Relaxed structures: Fm-3m Pt(111) on Pm-3m HfIr3(111)

4 cells of Pt(111) on 1 of HfIr3(111), with [01-1] along [10-1]; the film is strained by −0.2% and −0.2% in the plane and +0.5% along its normal. The learned potential PET-MAD placed the film on the substrate, for up to three pairs of terminations. DFT then relaxed up to 6 Å on each side of the interface, with the rest of the substrate held and the rest of the film rigid, and the same atoms of each slab alone.

The slab of Pm-3m HfIr3(111) alone (6 Hf and 18 Ir atoms), relaxed in r2SCAN+rVV10:
24
Lattice="5.5522 0 0 -2.7761 4.8083 0 0 0 25.6" pbc="T T F"
Ir 0.001 1.603 7.177
Hf 2.778 1.599 7.203
Ir -1.388 4.003 7.177
Ir 1.383 3.999 7.177
Ir 1.391 0.806 9.394
Ir 4.162 0.802 9.393
Hf -0.006 3.208 9.38
Ir 2.775 3.201 9.393
Hf 0 0 11.664
Ir 2.776 0 11.664
Ir -1.388 2.404 11.664
Ir 1.388 2.404 11.664
Ir 0.004 1.597 13.936
Hf 2.78 1.601 13.93
Ir -1.385 4.005 13.936
Ir 1.395 4.006 13.936
Ir 1.379 0.783 16.212
Ir 4.189 0.787 16.215
Hf 0.011 3.2 16.186
Ir 2.787 3.223 16.212
Ir -1.356 2.413 18.401
Ir 1.403 2.396 18.395
Ir 0.008 4.776 18.401
Hf -2.771 4.805 18.454

The strained slab of Fm-3m Pt(111) alone (24 Pt atoms), relaxed in r2SCAN+rVV10:
24
Lattice="5.5522 0 0 -2.7761 4.8083 0 0 0 25.6" pbc="T T F"
Pt 1.528 0.727 7.122
Pt 4.304 0.727 7.122
Pt 0.14 3.131 7.122
Pt 2.916 3.131 7.122
Pt 0.1 1.551 9.42
Pt 2.876 1.551 9.42
Pt -1.288 3.955 9.42
Pt 1.488 3.955 9.42
Pt -1.354 2.389 11.679
Pt 1.422 2.389 11.679
Pt -2.742 4.794 11.679
Pt 0.034 4.794 11.679
Pt 1.402 0.798 13.928
Pt 4.178 0.798 13.928
Pt 0.014 3.202 13.928
Pt 2.79 3.202 13.928
Pt 0.015 1.6 16.188
Pt 2.791 1.6 16.188
Pt -1.373 4.004 16.188
Pt 1.403 4.004 16.188
Pt 0.011 0 18.486
Pt 2.788 0 18.486
Pt -1.377 2.404 18.486
Pt 1.399 2.404 18.486
